Relaxed structures: Al0.5Ga0.5Sb/In0.125Al0.875As0.125Sb0.875 on InAs0.9375Sb0.0625(001)

Each layer is strained to the substrate's lattice, and an alloy is one quasirandom cell.

Bulk Al0.5Ga0.5Sb, strained in its (001) plane (Al0.5Ga0.5Sb), relaxed in r2SCAN+rVV10:
{"group": "C2", "cell": {"a": 12.228, "b": 12.228, "c": 12.324, "beta": 90.0}, "sites": [["Al", "4c", 0.125, 0.8745, 0.1259], ["Al", "4c", 0.1251, 0.3755, 0.1254], ["Al", "4c", 0.1255, 0.125, 0.3756], ["Al", "4c", 0.1255, 0.125, 0.8743], ["Ga", "4c", 0.1244, 0.625, 0.8743], ["Ga", "4c", 0.1244, 0.625, 0.3757], ["Ga", "4c", 0.125, 0.3756, 0.6242], ["Ga", "4c", 0.125, 0.8744, 0.6244], ["Sb", "2a", 0, 0.25, 0], ["Sb", "2a", 0, 0.7489, 0], ["Sb", "2b", 0, 0.2512, 0.5], ["Sb", "2b", 0, 0.7499, 0.5], ["Sb", "4c", 0.0005, 0.5006, 0.7489], ["Sb", "4c", 0.0006, 0.9994, 0.7489], ["Sb", "4c", 0.2488, 0.75, 0.7499], ["Sb", "4c", 0.2494, 0.4995, 0.4991], ["Sb", "4c", 0.2494, 0.5006, 0.999], ["Sb", "4c", 0.2499, 0.75, 0.252]]}

Bulk In0.125Al0.875As0.125Sb0.875, strained in its (001) plane (14 Al, 2 As, 2 In and 14 Sb atoms), relaxed in r2SCAN+rVV10:
32
Lattice="8.6465 0 0 0 8.6465 0 0 0 12.3501" pbc="T T T"
Al 4.3 4.443 0.702
Al 0.015 4.35 0.798
Al 4.216 8.533 0.793
In 0.104 8.623 0.875
Sb 2.184 4.349 2.316
Sb 6.459 4.34 2.284
As 2.283 8.618 2.375
Sb 6.382 8.628 2.355
Al 2.2 2.063 3.766
Al 2.184 6.58 3.783
Al 6.462 2.172 3.852
Al 6.477 6.471 3.876
Sb 0.027 2.142 5.371
Sb 4.306 2.153 5.394
Sb 0.039 6.503 5.351
Sb 4.295 6.49 5.376
Al 4.292 4.333 6.904
Al 0.034 4.351 6.922
Al 4.308 8.633 6.932
Al 0.015 8.618 6.952
Sb 6.46 4.432 8.425
Sb 2.188 4.348 8.504
Sb 6.467 8.538 8.451
Sb 2.177 8.623 8.523
Al 2.187 2.172 10.014
In 6.459 2.161 10.038
Al 2.274 6.475 10.113
Al 6.35 6.488 10.131
Sb 0.001 6.423 11.52
Sb 0.096 2.228 11.605
As 4.295 6.507 11.613
Sb 4.222 2.144 11.69

A superlattice of the two layers (33 Al, 3 As, 12 Ga, 3 In and 45 Sb atoms), relaxed in r2SCAN:
96
Lattice="8.6465 0 0 0 8.6465 0 0 0 37.0135" pbc="T T T"
Ga 0.032 4.309 0.707
Al 0 0.016 0.76
Ga 4.333 0.002 0.795
Ga 4.303 4.319 0.781
Sb 2.166 0.006 2.31
Sb 6.489 0.001 2.319
Sb 2.148 4.313 2.304
Sb 6.507 4.315 2.258
Al 6.489 2.175 3.849
Al 2.159 6.48 3.841
Ga 6.491 6.463 3.817
Al 2.164 2.162 3.86
Sb 0 2.161 5.401
Sb 4.329 2.172 5.403
Sb 4.34 6.468 5.374
Sb 8.633 6.481 5.377
Ga 4.328 4.329 6.938
Al 8.642 4.33 6.936
Al 4.332 8.635 6.933
Al 8.639 8.636 6.936
Sb 2.17 4.331 8.472
Sb 6.475 4.323 8.482
Sb 2.161 8.631 8.478
Sb 6.486 8.643 8.49
Al 2.159 2.162 10.017
Ga 6.478 2.164 10.016
Ga 2.161 6.475 10.02
Ga 6.48 6.479 10.016
Sb 4.324 6.487 11.544
Sb 8.639 6.472 11.549
Sb 4.331 2.158 11.555
Sb 8.629 2.174 11.559
Ga 4.334 4.328 13.066
Ga 8.624 4.329 13.105
Ga 4.325 8.641 13.083
Al 8.637 8.642 13.091
Sb 2.179 4.326 14.589
Sb 2.169 8.645 14.62
Sb 6.468 8.636 14.637
Sb 6.455 4.336 14.651
Al 2.184 2.176 16.145
Al 6.449 2.15 16.188
Al 2.184 6.472 16.152
Ga 6.448 6.499 16.198
Sb 0.011 2.225 17.656
Sb 0.006 6.424 17.664
Sb 4.297 2.136 17.762
Sb 4.3 6.507 17.772
In 0.088 0.005 19.341
Al 4.32 4.315 19.28
Al 8.644 4.319 19.259
Al 4.218 0.008 19.378
Sb 2.152 4.314 20.817
Sb 6.491 4.315 20.825
As 2.244 0.017 20.894
Sb 6.407 0.01 20.896
Al 2.167 2.073 22.319
Al 2.178 6.581 22.26
Al 6.494 2.175 22.416
Al 6.481 6.473 22.385
Sb 0.03 2.146 23.949
Sb 4.304 2.158 23.912
Sb 0.046 6.503 23.859
Sb 4.286 6.49 23.868
Al 4.291 4.342 25.418
Al 4.305 8.63 25.44
Al 0.039 4.369 25.458
Al 0.02 8.603 25.484
Sb 6.458 4.438 26.946
Sb 2.195 4.354 27.03
Sb 6.463 8.533 26.968
Sb 2.184 8.621 27.046
Al 2.189 2.173 28.536
In 6.463 2.16 28.555
Al 2.279 6.479 28.637
Al 6.352 6.489 28.653
Sb 0.005 6.424 30.042
Sb 0.101 2.229 30.131
As 4.298 6.509 30.129
Sb 4.225 2.144 30.211
Al 4.3 4.45 31.565
Al 0.024 4.355 31.674
Al 4.217 8.528 31.662
In 0.107 8.62 31.754
Sb 6.455 4.349 33.142
Sb 2.198 4.361 33.192
Sb 6.377 8.622 33.226
As 2.294 8.605 33.252
Al 2.222 2.063 34.616
Al 6.446 2.18 34.698
Al 2.198 6.579 34.689
Al 6.474 6.466 34.751
Sb 0.028 2.145 36.162
Sb 0.027 6.502 36.23
Sb 4.311 2.157 36.267
Sb 4.317 6.487 36.289
